Relaxed structures: C2/m TaTe2(20-1) on P63/mmc GaS(0001)

1 cell of TaTe2(20-1) on 3 of GaS(0001), with [010] along [11-20]; the film is strained by −2.5% and −3.9% in the plane and +2.9% along its normal. The learned potential PET-MAD placed the film on the substrate, for up to three pairs of terminations. DFT then relaxed up to 6 Å on each side of the interface, with the rest of the substrate held and the rest of the film rigid, and the same atoms of each slab alone.

The interface (18 Ga, 18 S, 6 Ta and 12 Te atoms), relaxed in r2SCAN+rVV10:
54
Lattice="3.5784 0 0 -1.7892 9.2969 0 0 0 48" pbc="T T F"
S 0 2.069 6.908
S 1.789 5.168 6.908
S 0 8.267 6.908
Ga 1.789 1.036 7.989
Ga 0 4.135 7.989
Ga 1.789 7.234 7.989
Ga 1.791 1.032 10.434
Ga 0.002 4.131 10.434
Ga 1.791 7.23 10.434
S 0 2.066 11.511
S 1.789 5.165 11.511
S 0 8.264 11.511
S 1.789 1.033 14.662
S 0 4.132 14.662
S 1.789 7.231 14.662
Ga 0 2.066 15.736
Ga 1.789 5.165 15.736
Ga 0 8.264 15.736
Ga 0 2.066 18.173
Ga 1.789 5.165 18.173
Ga 0 8.264 18.173
S 1.789 1.033 19.246
S 0 4.132 19.246
S 1.789 7.231 19.246
S 0 2.066 22.397
S 1.789 5.165 22.397
S 0 8.264 22.397
Ga 1.789 1.036 23.47
Ga 0 4.132 23.469
Ga 1.789 7.229 23.462
Ga 1.789 1.045 25.907
Ga 0.001 4.131 25.906
Ga 1.789 7.226 25.892
S 0 2.072 26.989
S 1.79 5.165 26.975
S 0 8.263 26.954
Te 0.013 6.191 30.23
Te 1.799 9.194 30.18
Te 1.78 3.022 30.663
Ta 1.788 0.541 32.154
Ta 1.797 7.168 32.208
Ta 0.014 4.494 32.281
Te 0.019 2.015 33.728
Te 1.794 5.136 34.244
Te 0.001 8.103 34.171
Te 1.809 2.712 37.169
Te 1.808 9.044 37.228
Te 0.016 5.831 37.692
Ta 0.018 3.331 39.139
Ta 1.805 0.685 39.206
Ta 1.81 7.319 39.265
Te 1.806 4.816 40.743
Te 0.018 1.628 41.192
Te 0.02 7.936 41.236

The strained slab of C2/m TaTe2(20-1) alone (6 Ta and 12 Te atoms), relaxed in r2SCAN+rVV10:
18
Lattice="3.5784 0 0 -1.7892 9.2969 0 0 0 24" pbc="T T F"
Te 1.798 9.234 6.436
Te 0.01 6.224 6.502
Te 1.777 3.069 6.965
Ta 1.788 0.578 8.421
Ta 1.794 7.219 8.48
Ta 0.011 4.552 8.58
Te 0.016 2.063 9.992
Te -0.002 8.157 10.447
Te 1.791 5.2 10.534
Te 1.804 2.9 13.416
Te -1.776 9.232 13.476
Te 0.011 6.019 13.94
Ta 0.013 3.519 15.387
Ta 1.8 0.874 15.454
Ta 1.805 7.508 15.513
Te 1.8 5.004 16.991
Te 0.013 1.817 17.44
Te 0.014 8.125 17.483
